Tetragonal Zr4Ta4TeSe3 from first principles

Zr4Ta4TeSe3 was modelled from HfTaSe (P4/nmm; itself a constructed crystal) by replacing 25% of the Se by Te in an ordered pattern, then replacing Hf by Zr.

We optimised the atoms and lattice with plane-wave r2SCAN+D3(BJ), keeping the symmetry. For comparison we relaxed it with the hybrid HSE06+D3(BJ) and rVV10.

Computing times, on virtual CPUs of a shared AMD EPYC server
Method | k-points | One run
r2SCAN+D3(BJ) | 6×6×6 | 94 s on 1 CPU
rVV10 | 6×6×6 | 62 s on 1 CPU
r2SCAN+rVV10+SOC | 6×6×6 | 78 s on 4 CPUs
HSEsol | 6×6×6 | 74 s on 12 CPUs
HSE06+D3(BJ) | 6×6×6 | 64 s on 12 CPUs
One run is the wall time to compute the 12-atom cell from scratch, at fixed geometry with those k-points, plus any analysis of its bands, orbitals and charges, which differs between methods.

HSE06+D3(BJ): In tests on layered crystals, this functional made a layer's own lattice about 1% too small, and put the layers about 3% too close. HSE06+D3(BJ) tends to make a metal's bands too wide and its moments too large, so a GGA is often nearer to measurement. The density of states is a broadened average over interpolated bands, and can be 20% or more from the value at the Fermi level itself.

The crystal is tetragonal (I4mm). Its primitive cell in POSCAR format:
Zr4Ta4TeSe3
1.0
-3.5459 3.5459 0
-3.5459 -3.5459 0
3.5459 0 9.9256
Te Se Zr Ta
1 3 4 4
Direct
0.0556 0.0556 0.6112
0.5756 0.5756 0.6513
0.4273 0.9273 0.3545
0.9273 0.4273 0.3545
0.878 0.878 0.256
0.378 0.378 0.256
0.6275 0.1275 0.7549
0.1275 0.6275 0.7549
0.2142 0.2142 0.9284
0.7171 0.7171 0.9342
0.286 0.786 0.0721
0.786 0.286 0.0721

Property | Method and value
Formation energy (eV/atom) | r2SCAN+D3(BJ) gives −0.842, HSE06+D3(BJ) gives −0.899, rVV10 gives −0.673
Volume per atom (Å³) | r2SCAN+D3(BJ) gives 20.80, HSE06+D3(BJ) gives 19.40, rVV10 gives 21.79
Bulk modulus (GPa) | r2SCAN+D3(BJ) gives 76, rVV10 gives 67
Density of states within 0.4 eV of E_F (states/eV per atom) | r2SCAN+D3(BJ) gives 0.57, HSE06+D3(BJ) gives 0.44, rVV10 gives 0.65

It has no band gap in r2SCAN+D3(BJ), and the states at the Fermi level are mainly Ta d and Zr d. It has none in HSEsol or HSE06+D3(BJ) either.

At 0 K, rVV10 finds no imaginary vibration at the zone centre.